Relaxed structures from a DFT study of these cases:
- Cu on Al's site in Ru2Al3 (I4/mmm)
- Cu on Ru's site in Ru2Al3 (I4/mmm)

They can include metastable forms and reference structures, such as a clean host or a free molecule. Learned potentials proposed many of the starting structures, and made any amorphous part.

A periodic cell (Al146CuRu98), relaxed in r2SCAN:
245
Lattice="0 0 -14.2891 -10.7692 -10.7692 7.1445 -10.7692 10.7692 7.1445" pbc="T T T"
Ru -1.536 -1.536 -12.788
Ru -1.536 1.536 -12.788
Al 0 0 -11.553
Al -3.072 -3.072 -11.522
Al -3.076 0 -11.522
Al -3.072 3.072 -11.522
Al -4.614 -4.614 -9.917
Al -4.615 -1.539 -9.916
Al -1.535 -1.535 -9.92
Al -4.615 1.539 -9.916
Al -1.535 1.535 -9.92
Al -4.614 4.614 -9.917
Ru -6.153 -6.153 -8.658
Ru -6.153 -3.077 -8.656
Ru -3.076 -3.076 -8.658
Ru -6.153 0 -8.656
Ru -3.075 0 -8.66
Ru 0 0 -8.653
Ru -6.153 3.077 -8.656
Ru -3.076 3.076 -8.658
Ru -6.153 6.153 -8.658
Al -7.689 -7.689 -7.145
Al -7.693 -4.615 -7.145
Al -4.614 -4.614 -7.145
Al -7.693 -1.539 -7.145
Al -4.612 -1.538 -7.145
Al -1.539 -1.539 -7.145
Al -7.693 1.539 -7.145
Al -4.612 1.538 -7.145
Al -1.539 1.539 -7.145
Al -7.693 4.615 -7.145
Al -4.614 4.614 -7.145
Al -7.689 7.689 -7.145
Ru -9.233 -9.233 -5.644
Ru -12.309 -6.15 -5.631
Ru -9.23 -6.15 -5.631
Ru -6.153 -6.153 -5.632
Ru -12.308 -3.078 -5.632
Ru -9.231 -3.078 -5.632
Ru -6.153 -3.077 -5.633
Ru -3.076 -3.076 -5.631
Ru -12.308 0 -5.633
Ru -9.231 0 -5.633
Ru -6.153 0 -5.634
Ru -3.075 0 -5.629
Ru 0 0 -5.636
Ru -12.308 3.078 -5.632
Ru -9.231 3.078 -5.632
Ru -6.153 3.077 -5.633
Ru -3.076 3.076 -5.631
Ru -12.309 6.15 -5.631
Ru -9.23 6.15 -5.631
Ru -6.153 6.153 -5.632
Ru -9.233 9.233 -5.644
Al -10.769 -7.693 -4.378
Al -7.697 -7.697 -4.377
Al -13.847 -4.614 -4.374
Al -10.769 -4.614 -4.373
Al -7.691 -4.614 -4.374
Al -4.614 -4.614 -4.372
Al -13.846 -1.538 -4.374
Al -10.769 -1.539 -4.374
Al -7.692 -1.538 -4.374
Al -4.615 -1.539 -4.373
Al -1.535 -1.535 -4.369
Al -13.846 1.538 -4.374
Al -10.769 1.539 -4.374
Al -7.692 1.538 -4.374
Al -4.615 1.539 -4.373
Al -1.535 1.535 -4.369
Al -13.847 4.614 -4.374
Al -10.769 4.614 -4.373
Al -7.691 4.614 -4.374
Al -4.614 4.614 -4.372
Al -10.769 7.693 -4.378
Al -7.697 7.697 -4.377
Al -9.234 -9.234 -2.776
Al -12.308 -6.154 -2.772
Al -9.23 -6.154 -2.772
Al -6.155 -6.155 -2.772
Al -15.384 -3.078 -2.771
Al -12.308 -3.077 -2.77
Al -9.231 -3.077 -2.77
Al -6.155 -3.078 -2.771
Al -3.072 -3.072 -2.768
Al -15.383 0 -2.772
Al -12.308 0 -2.771
Al -9.231 0 -2.771
Al -6.155 0 -2.772
Al -3.076 0 -2.767
Al -15.384 3.078 -2.771
Al -12.308 3.077 -2.77
Al -9.231 3.077 -2.77
Al -6.155 3.078 -2.771
Al -3.072 3.072 -2.768
Al -12.308 6.154 -2.772
Al -9.23 6.154 -2.772
Al -6.155 6.155 -2.772
Al -9.234 9.234 -2.776
Al 0 0 -2.736
Ru -10.769 -7.695 -1.516
Ru -7.693 -7.693 -1.514
Ru -13.846 -4.616 -1.511
Ru -10.769 -4.616 -1.511
Ru -7.692 -4.616 -1.511
Ru -4.616 -4.616 -1.513
Ru -16.92 -1.54 -1.514
Ru -13.847 -1.539 -1.512
Ru -10.769 -1.539 -1.512
Ru -7.691 -1.539 -1.512
Ru -4.619 -1.54 -1.514
Ru -1.536 -1.536 -1.501
Ru -16.92 1.54 -1.514
Ru -13.847 1.539 -1.512
Ru -10.769 1.539 -1.512
Ru -7.691 1.539 -1.512
Ru -4.619 1.54 -1.514
Ru -1.536 1.536 -1.501
Ru -13.846 4.616 -1.511
Ru -10.769 4.616 -1.511
Ru -7.692 4.616 -1.511
Ru -4.616 4.616 -1.513
Ru -10.769 7.695 -1.516
Ru -7.693 7.693 -1.514
Al -9.23 -9.23 0
Al -12.307 -6.157 0
Al -9.231 -6.157 0
Al -6.155 -6.155 0
Al -15.384 -3.076 0
Al -12.308 -3.076 0
Al -9.231 -3.076 0
Al -6.154 -3.076 0
Al -3.08 -3.08 0
Al -18.457 0 0
Al -15.386 0 0
Al -12.308 0 0
Al -9.23 0 0
Al -6.152 0 0
Al -3.081 0 0
Cu 0 0 0
Al -15.384 3.076 0
Al -12.308 3.076 0
Al -9.231 3.076 0
Al -6.154 3.076 0
Al -3.08 3.08 0
Al -12.307 6.157 0
Al -9.231 6.157 0
Al -6.155 6.155 0
Al -9.23 9.23 0
Ru -10.769 -7.695 1.516
Ru -7.693 -7.693 1.514
Ru -13.846 -4.616 1.511
Ru -10.769 -4.616 1.511
Ru -7.692 -4.616 1.511
Ru -4.616 -4.616 1.513
Ru -16.92 -1.54 1.514
Ru -13.847 -1.539 1.512
Ru -10.769 -1.539 1.512
Ru -7.691 -1.539 1.512
Ru -4.619 -1.54 1.514
Ru -16.92 1.54 1.514
Ru -13.847 1.539 1.512
Ru -10.769 1.539 1.512
Ru -7.691 1.539 1.512
Ru -4.619 1.54 1.514
Ru -13.846 4.616 1.511
Ru -10.769 4.616 1.511
Ru -7.692 4.616 1.511
Ru -4.616 4.616 1.513
Ru -10.769 7.695 1.516
Ru -7.693 7.693 1.514
Al -9.234 -9.234 2.776
Al -12.308 -6.154 2.772
Al -9.23 -6.154 2.772
Al -6.155 -6.155 2.772
Al -15.384 -3.078 2.771
Al -12.308 -3.077 2.77
Al -9.231 -3.077 2.77
Al -6.155 -3.078 2.771
Al -18.462 0 2.767
Al -15.383 0 2.772
Al -12.308 0 2.771
Al -9.231 0 2.771
Al -6.155 0 2.772
Al -15.384 3.078 2.771
Al -12.308 3.077 2.77
Al -9.231 3.077 2.77
Al -6.155 3.078 2.771
Al -12.308 6.154 2.772
Al -9.23 6.154 2.772
Al -6.155 6.155 2.772
Al -9.234 9.234 2.776
Al -10.769 -7.693 4.378
Al -7.697 -7.697 4.377
Al -13.847 -4.614 4.374
Al -10.769 -4.614 4.373
Al -7.691 -4.614 4.374
Al -16.923 -1.539 4.373
Al -13.846 -1.538 4.374
Al -10.769 -1.539 4.374
Al -7.692 -1.538 4.374
Al -16.923 1.539 4.373
Al -13.846 1.538 4.374
Al -10.769 1.539 4.374
Al -7.692 1.538 4.374
Al -13.847 4.614 4.374
Al -10.769 4.614 4.373
Al -7.691 4.614 4.374
Al -10.769 7.693 4.378
Al -7.697 7.697 4.377
Ru -9.233 -9.233 5.644
Ru -12.309 -6.15 5.631
Ru -9.23 -6.15 5.631
Ru -15.385 -3.077 5.633
Ru -12.308 -3.078 5.632
Ru -9.231 -3.078 5.632
Ru -18.464 0 5.629
Ru -15.385 0 5.634
Ru -12.308 0 5.633
Ru -9.231 0 5.633
Ru -15.385 3.077 5.633
Ru -12.308 3.078 5.632
Ru -9.231 3.078 5.632
Ru -12.309 6.15 5.631
Ru -9.23 6.15 5.631
Ru -9.233 9.233 5.644
Al -10.769 -7.688 7.145
Al -13.846 -4.615 7.145
Al -10.769 -4.617 7.145
Al -16.926 -1.538 7.145
Al -13.845 -1.539 7.145
Al -10.769 -1.539 7.145
Al -16.926 1.538 7.145
Al -13.845 1.539 7.145
Al -10.769 1.539 7.145
Al -13.846 4.615 7.145
Al -10.769 4.617 7.145
Al -10.769 7.688 7.145
Ru -15.385 -3.077 8.656
Ru -18.464 0 8.66
Ru -15.385 0 8.656
Ru -15.385 3.077 8.656
Al -16.923 -1.539 9.916
Al -16.923 1.539 9.916
Al -18.462 0 11.522

A periodic cell (Al146CuRu98), relaxed in r2SCAN:
245
Lattice="0 0 -14.2891 -10.7692 -10.7692 7.1445 -10.7692 10.7692 7.1445" pbc="T T T"
Al 0 0.001 -14.281
Ru -1.545 -1.532 -12.769
Al -3.079 -3.077 -11.516
Al -3.083 0.006 -11.519
Al 0 0.002 -11.516
Al -3.081 3.08 -11.519
Al -4.619 -4.617 -9.917
Al -4.619 -1.537 -9.917
Al -1.543 -1.534 -9.933
Al -4.622 1.545 -9.915
Al -1.54 1.542 -9.917
Al -4.618 4.618 -9.915
Ru -6.154 -6.156 -8.655
Ru -6.154 -3.077 -8.654
Ru -3.079 -3.077 -8.666
Ru -6.154 0.002 -8.655
Ru -3.081 0.004 -8.661
Ru -6.159 3.082 -8.658
Ru -3.079 3.078 -8.655
Al -1.553 -1.524 -7.165
Al -7.691 -7.692 -7.145
Al -7.692 -4.616 -7.144
Al -7.692 -1.538 -7.144
Al -4.609 -1.537 -7.143
Al -7.691 1.538 -7.145
Al -4.609 1.532 -7.14
Al -1.54 1.532 -7.143
Al -10.769 4.614 -7.137
Al -7.701 4.624 -7.149
Al -4.615 4.614 -7.145
Al -7.691 7.692 -7.137
Ru -12.309 -9.226 -5.631
Ru -9.229 -9.226 -5.631
Ru -12.309 -6.153 -5.632
Ru -9.229 -6.153 -5.632
Ru -6.149 -6.151 -5.631
Ru -12.308 -3.077 -5.631
Ru -9.23 -3.077 -5.631
Ru -6.151 -3.077 -5.632
Ru -12.309 -0.001 -5.632
Ru -9.229 -0.001 -5.632
Ru -6.149 -0.003 -5.631
Ru -3.063 -0.014 -5.616
Ru -12.309 3.073 -5.631
Ru -9.229 3.073 -5.631
Ru -6.15 3.073 -5.634
Ru -3.074 3.072 -5.631
Ru -12.314 6.148 -5.624
Ru -9.225 6.148 -5.624
Al -10.769 -7.69 -4.374
Al -7.688 -7.69 -4.374
Al -13.848 -4.615 -4.373
Al -10.769 -4.616 -4.373
Al -7.691 -4.615 -4.373
Al -4.608 -4.608 -4.37
Al -13.848 -1.539 -4.373
Al -10.769 -1.538 -4.373
Al -7.691 -1.539 -4.373
Al -4.608 -1.546 -4.37
Al -13.85 1.536 -4.374
Al -10.769 1.536 -4.374
Al -7.688 1.536 -4.374
Al -4.606 1.53 -4.37
Al -1.531 1.531 -4.37
Al -13.852 4.609 -4.374
Al -10.769 4.613 -4.371
Al -7.686 4.609 -4.374
Al -4.613 4.611 -4.374
Al -10.769 7.692 -4.37
Al -7.69 7.692 -4.371
Al -9.229 -9.227 -2.772
Al -12.308 -6.154 -2.77
Al -9.23 -6.154 -2.77
Al -6.151 -6.152 -2.771
Al -15.385 -3.077 -2.768
Al -12.308 -3.077 -2.77
Al -9.23 -3.077 -2.77
Al -6.153 -3.077 -2.768
Al -15.387 -0.002 -2.771
Al -12.308 0.001 -2.77
Al -9.23 0.001 -2.77
Al -6.151 -0.002 -2.771
Al -3.054 -0.023 -2.771
Al -15.391 3.071 -2.771
Al -12.309 3.073 -2.772
Al -9.229 3.073 -2.772
Al -6.147 3.071 -2.771
Al -3.075 3.074 -2.771
Al -12.312 6.15 -2.789
Al -9.227 6.15 -2.789
Al -6.15 6.152 -2.772
Ru -10.769 7.692 -1.558
Ru -10.769 -10.767 -1.521
Ru -10.769 -7.692 -1.509
Ru -7.69 -7.692 -1.511
Ru -16.922 -4.614 -1.511
Ru -13.846 -4.615 -1.511
Ru -10.769 -4.616 -1.512
Ru -7.692 -4.615 -1.511
Ru -4.616 -4.614 -1.511
Ru -16.922 -1.54 -1.511
Ru -13.846 -1.539 -1.511
Ru -10.769 -1.538 -1.512
Ru -7.692 -1.539 -1.511
Ru -4.616 -1.54 -1.511
Ru -16.928 1.533 -1.514
Ru -13.848 1.538 -1.511
Ru -10.769 1.538 -1.509
Ru -7.69 1.538 -1.511
Ru -4.61 1.533 -1.514
Ru -13.85 4.612 -1.516
Ru -10.769 4.613 -1.521
Ru -7.688 4.612 -1.516
Ru -4.615 4.613 -1.511
Al -12.308 -6.154 0.001
Al -9.231 -6.154 0.001
Al -6.154 -6.155 0
Al -15.383 -3.077 0.001
Al -12.307 -3.077 0.001
Al -9.231 -3.077 0.001
Al -6.155 -3.077 0.001
Al -3.078 -3.077 0.008
Al -18.47 -0.009 -0.004
Al -15.384 0.001 0
Al -12.308 0.001 0.001
Al -9.231 0.001 0.001
Al -6.154 0.001 0
Al -3.068 -0.009 -0.004
Al -15.378 3.083 0.004
Al -12.309 3.083 0.002
Al -9.229 3.083 0.002
Al -6.16 3.083 0.004
Al -3.078 3.077 0
Al -12.322 6.139 -0.02
Al -9.216 6.139 -0.02
Al -15.378 6.153 0.002
Al -6.16 6.153 0.002
Ru -10.769 7.692 1.355
Ru -10.769 -7.695 1.512
Ru -7.695 -7.697 1.514
Ru -16.919 -4.617 1.514
Ru -13.845 -4.617 1.512
Ru -10.769 -4.616 1.513
Ru -7.693 -4.617 1.512
Ru -4.62 -4.617 1.514
Ru -19.994 -1.532 1.52
Ru -16.919 -1.537 1.514
Ru -13.845 -1.537 1.512
Ru -10.769 -1.538 1.513
Ru -7.693 -1.537 1.512
Ru -4.62 -1.537 1.514
Ru -16.919 1.542 1.51
Ru -13.843 1.543 1.514
Ru -10.769 1.541 1.512
Ru -7.695 1.543 1.514
Ru -4.619 1.542 1.51
Ru -13.832 4.63 1.528
Ru -10.769 4.624 1.506
Ru -7.707 4.63 1.528
Ru -4.62 4.619 1.514
Ru -13.837 7.692 1.506
Ru -7.701 7.692 1.506
Ru -10.769 10.76 1.506
Al -9.238 -9.238 2.775
Al -12.307 -6.155 2.771
Al -9.231 -6.155 2.771
Al -6.156 -6.158 2.77
Al -15.382 -3.077 2.771
Al -12.308 -3.077 2.772
Al -9.23 -3.077 2.772
Al -6.156 -3.077 2.771
Al -18.455 0.006 2.771
Al -15.382 0.004 2.77
Al -12.307 0.002 2.771
Al -9.231 0.002 2.771
Al -6.156 0.004 2.77
Al -15.376 3.086 2.774
Al -12.3 3.084 2.775
Al -9.238 3.084 2.775
Al -6.163 3.086 2.774
Al -12.248 6.214 2.777
Al -9.291 6.214 2.777
Al -6.161 6.161 2.775
Al -12.248 9.171 2.777
Al -9.291 9.171 2.777
Cu -10.769 7.692 4.198
Al -10.769 -7.693 4.376
Al -7.694 -7.695 4.374
Al -13.847 -4.616 4.375
Al -10.769 -4.616 4.374
Al -7.692 -4.616 4.375
Al -19.996 -1.534 4.356
Al -16.919 -1.537 4.372
Al -13.847 -1.538 4.375
Al -10.769 -1.538 4.374
Al -7.692 -1.538 4.375
Al -16.917 1.545 4.374
Al -13.844 1.541 4.374
Al -10.769 1.539 4.376
Al -7.694 1.541 4.374
Al -13.823 4.638 4.374
Al -10.769 4.635 4.391
Al -7.715 4.638 4.374
Al -13.827 7.692 4.391
Al -7.712 7.692 4.391
Al -10.769 10.75 4.391
Ru -12.306 -9.23 5.634
Ru -9.232 -9.23 5.634
Ru -12.308 -6.154 5.633
Ru -9.231 -6.154 5.633
Ru -18.459 -3.077 5.623
Ru -15.384 -3.077 5.635
Ru -12.308 -3.077 5.633
Ru -9.23 -3.077 5.633
Ru -18.458 0.004 5.628
Ru -15.384 0.002 5.634
Ru -12.308 0 5.633
Ru -9.231 0 5.633
Ru -15.379 3.082 5.631
Ru -12.306 3.076 5.634
Ru -9.232 3.076 5.634
Ru -12.297 6.164 5.66
Ru -9.241 6.164 5.66
Ru -12.297 9.22 5.66
Ru -9.241 9.22 5.66
Al -10.769 -7.691 7.145
Al -13.847 -4.616 7.146
Al -10.769 -4.615 7.145
Al -19.985 -1.524 7.124
Al -16.929 -1.537 7.146
Al -13.847 -1.538 7.146
Al -10.769 -1.539 7.145
Al -19.999 1.532 7.146
Al -16.929 1.532 7.149
Al -13.847 1.538 7.144
Al -10.769 1.537 7.145
Al -13.837 4.624 7.14
Al -10.769 7.692 7.126
Ru -15.387 -3.077 8.657
Ru -18.476 -0.014 8.673
Ru -15.389 -0.003 8.658
Ru -15.389 3.073 8.655
Al -16.93 -1.546 9.919
Al -16.932 1.53 9.919
Al -18.484 -0.023 11.518

A periodic cell (Al147CuRu97), relaxed in r2SCAN:
245
Lattice="0 0 -14.2891 -10.7692 -10.7692 7.1445 -10.7692 10.7692 7.1445" pbc="T T T"
Ru -1.539 -1.538 -12.766
Ru -1.539 1.54 -12.774
Al -3.081 -3.077 -11.513
Al -3.082 0.005 -11.512
Al -3.079 3.081 -11.519
Al -4.621 -4.614 -9.92
Al -4.621 -1.539 -9.92
Al -4.624 1.547 -9.922
Al -4.618 4.617 -9.915
Ru -6.155 -6.156 -8.659
Ru -6.152 -3.077 -8.653
Ru -6.155 0.002 -8.659
Ru -3.085 0.008 -8.672
Ru -6.153 3.076 -8.652
Ru -3.079 3.078 -8.659
Ru -6.156 6.155 -8.654
Ru -3.075 -3.077 -8.647
Ru 0 -0.002 -8.647
Al -4.614 -1.53 -7.151
Al -1.59 -1.487 -7.182
Al -1.547 1.537 -7.151
Al -10.769 -10.765 -7.133
Al -7.692 -7.69 -7.144
Al -7.691 -4.617 -7.147
Al -7.691 -1.537 -7.147
Al -7.692 1.536 -7.144
Al -4.614 1.537 -7.146
Al -10.769 4.611 -7.133
Al -7.689 4.612 -7.136
Al -4.613 4.615 -7.144
Al -10.769 7.692 -7.115
Ru -9.23 -9.229 -5.63
Ru -12.309 -6.151 -5.633
Ru -9.229 -6.151 -5.633
Ru -6.147 -6.149 -5.633
Ru -12.312 -3.077 -5.632
Ru -9.226 -3.077 -5.632
Ru -6.137 -3.077 -5.636
Ru -12.309 -0.002 -5.633
Ru -9.229 -0.002 -5.633
Ru -6.147 -0.005 -5.633
Ru -3.068 -0.008 -5.633
Ru -12.308 3.075 -5.63
Ru -9.23 3.075 -5.63
Ru -6.15 3.073 -5.633
Ru -3.072 3.071 -5.633
Ru -12.308 6.153 -5.622
Ru -9.23 6.153 -5.622
Ru -6.152 6.153 -5.63
Ru -9.23 9.231 -5.622
Al -10.769 -10.765 -4.369
Al -10.769 -7.688 -4.375
Al -7.69 -7.688 -4.375
Al -13.851 -4.614 -4.374
Al -10.769 -4.614 -4.374
Al -7.688 -4.614 -4.374
Al -13.851 -1.54 -4.374
Al -10.769 -1.54 -4.374
Al -7.688 -1.54 -4.374
Al -4.606 -1.543 -4.372
Al -13.849 1.534 -4.375
Al -10.769 1.534 -4.375
Al -7.69 1.534 -4.375
Al -4.614 1.537 -4.377
Al -1.534 1.529 -4.372
Al -13.851 4.611 -4.368
Al -10.769 4.612 -4.369
Al -7.688 4.611 -4.368
Al -4.611 4.613 -4.375
Al -10.769 7.692 -4.38
Al -1.551 -1.526 -4.341
Al -12.307 -9.225 -2.776
Al -9.232 -9.225 -2.776
Al -12.308 -6.153 -2.771
Al -9.23 -6.153 -2.771
Al -6.151 -6.152 -2.771
Al -15.388 -3.077 -2.77
Al -12.308 -3.077 -2.771
Al -9.23 -3.077 -2.771
Al -6.151 -3.077 -2.77
Al -15.388 -0.002 -2.771
Al -12.308 -0.001 -2.771
Al -9.23 -0.001 -2.771
Al -6.151 -0.002 -2.771
Al -3.086 0.009 -2.759
Al -15.393 3.069 -2.777
Al -12.307 3.071 -2.776
Al -9.232 3.071 -2.776
Al -6.146 3.069 -2.777
Al -3.075 3.074 -2.771
Al -12.303 6.158 -2.77
Al -9.235 6.158 -2.77
Al -12.303 9.226 -2.77
Al -9.235 9.226 -2.77
Ru -10.769 -7.694 -1.508
Ru -7.69 -7.692 -1.514
Ru -13.849 -4.615 -1.513
Ru -10.769 -4.616 -1.512
Ru -7.69 -4.615 -1.513
Ru -4.613 -4.614 -1.51
Ru -16.925 -1.54 -1.51
Ru -13.849 -1.539 -1.513
Ru -10.769 -1.538 -1.512
Ru -7.69 -1.539 -1.513
Ru -4.613 -1.54 -1.51
Ru -1.541 -1.536 -1.498
Ru -16.922 1.539 -1.508
Ru -13.849 1.538 -1.514
Ru -10.769 1.54 -1.508
Ru -7.69 1.538 -1.514
Ru -4.616 1.539 -1.508
Ru -1.537 1.536 -1.51
Ru -13.854 4.607 -1.527
Ru -10.769 4.617 -1.503
Ru -7.684 4.607 -1.527
Ru -4.615 4.613 -1.514
Ru -7.694 7.692 -1.503
Ru -10.769 7.692 -1.428
Al -12.309 -6.155 -0.002
Al -9.229 -6.155 -0.002
Al -6.156 -6.154 0.001
Al -18.457 -3.077 0.011
Al -15.383 -3.077 0.001
Al -12.307 -3.077 -0.001
Al -9.231 -3.077 -0.001
Al -6.156 -3.077 0.001
Al -3.081 -3.077 0.011
Al -18.458 0.003 0.009
Al -15.382 0 0.001
Al -12.309 0.001 -0.002
Al -9.229 0.001 -0.002
Al -6.156 0 0.001
Al -3.08 0.003 0.009
Al -15.383 3.079 -0.002
Al -12.317 3.078 -0.007
Al -9.222 3.078 -0.007
Al -6.156 3.079 -0.002
Al -3.077 3.079 0.001
Al -15.384 6.145 -0.007
Al -12.359 6.103 -0.038
Al -9.18 6.103 -0.038
Al -6.155 6.145 -0.007
Cu -10.769 7.692 1.438
Ru -10.769 -7.709 1.509
Ru -7.697 -7.699 1.512
Ru -13.844 -4.617 1.512
Ru -10.769 -4.62 1.512
Ru -7.695 -4.617 1.512
Ru -4.617 -4.616 1.515
Ru -16.921 -1.538 1.515
Ru -13.844 -1.537 1.512
Ru -10.769 -1.534 1.512
Ru -7.695 -1.537 1.512
Ru -4.617 -1.538 1.515
Ru -16.919 1.542 1.511
Ru -13.841 1.545 1.512
Ru -7.697 1.545 1.512
Ru -4.619 1.542 1.511
Ru -10.769 1.555 1.509
Ru -13.838 4.624 1.511
Ru -7.701 4.624 1.511
Ru -4.622 4.62 1.512
Ru -10.769 4.671 1.508
Ru -13.791 7.692 1.508
Ru -7.748 7.692 1.508
Ru -10.769 10.714 1.508
Al -12.306 -6.158 2.77
Al -9.232 -6.158 2.77
Al -6.158 -6.156 2.77
Al -18.458 -3.077 2.776
Al -15.38 -3.077 2.769
Al -12.306 -3.077 2.77
Al -9.232 -3.077 2.77
Al -6.158 -3.077 2.769
Al -18.457 0.005 2.777
Al -15.38 0.002 2.77
Al -12.306 0.004 2.77
Al -9.232 0.004 2.77
Al -6.158 0.002 2.77
Al -15.383 3.079 2.768
Al -12.303 3.087 2.772
Al -9.235 3.087 2.772
Al -6.156 3.079 2.768
Al -12.321 6.141 2.803
Al -9.218 6.141 2.803
Al -15.375 6.158 2.772
Al -6.163 6.158 2.772
Al -10.769 -7.695 4.374
Al -7.694 -7.695 4.374
Al -16.917 -4.614 4.369
Al -13.845 -4.616 4.374
Al -10.769 -4.616 4.374
Al -7.693 -4.616 4.374
Al -16.917 -1.539 4.369
Al -13.845 -1.538 4.374
Al -10.769 -1.538 4.374
Al -7.693 -1.538 4.374
Al -16.915 1.547 4.367
Al -13.844 1.542 4.374
Al -10.769 1.542 4.374
Al -7.694 1.542 4.374
Al -13.855 4.607 4.386
Al -10.769 4.62 4.387
Al -7.684 4.607 4.386
Al -13.842 7.692 4.387
Al -7.697 7.692 4.387
Al -10.769 10.765 4.387
Al -10.769 7.692 4.475
Ru -9.232 -9.233 5.635
Ru -12.307 -6.156 5.631
Ru -9.231 -6.156 5.631
Ru -15.386 -3.077 5.636
Ru -12.308 -3.077 5.633
Ru -9.23 -3.077 5.633
Ru -18.453 0.008 5.617
Ru -15.384 0.002 5.63
Ru -12.307 0.002 5.631
Ru -9.231 0.002 5.631
Ru -15.385 3.076 5.637
Ru -12.306 3.079 5.635
Ru -9.232 3.079 5.635
Ru -12.31 6.151 5.646
Ru -9.228 6.151 5.646
Al -10.769 -7.691 7.146
Al -13.847 -4.617 7.143
Al -10.769 -4.615 7.144
Al -19.949 -1.487 7.107
Al -16.924 -1.53 7.138
Al -13.847 -1.537 7.143
Al -10.769 -1.539 7.144
Al -19.991 1.537 7.138
Al -16.925 1.537 7.143
Al -13.846 1.536 7.145
Al -10.769 1.537 7.146
Al -13.849 4.612 7.154
Ru -15.401 -3.077 8.653
Ru -18.47 -0.008 8.656
Ru -15.391 -0.005 8.656
Ru -15.388 3.073 8.656
Al -19.987 -1.526 9.948
Al -16.933 -1.543 9.917
Al -20.004 1.529 9.917
Al -16.925 1.537 9.912
Al -18.453 0.009 11.53
Ru -19.997 -1.536 12.791
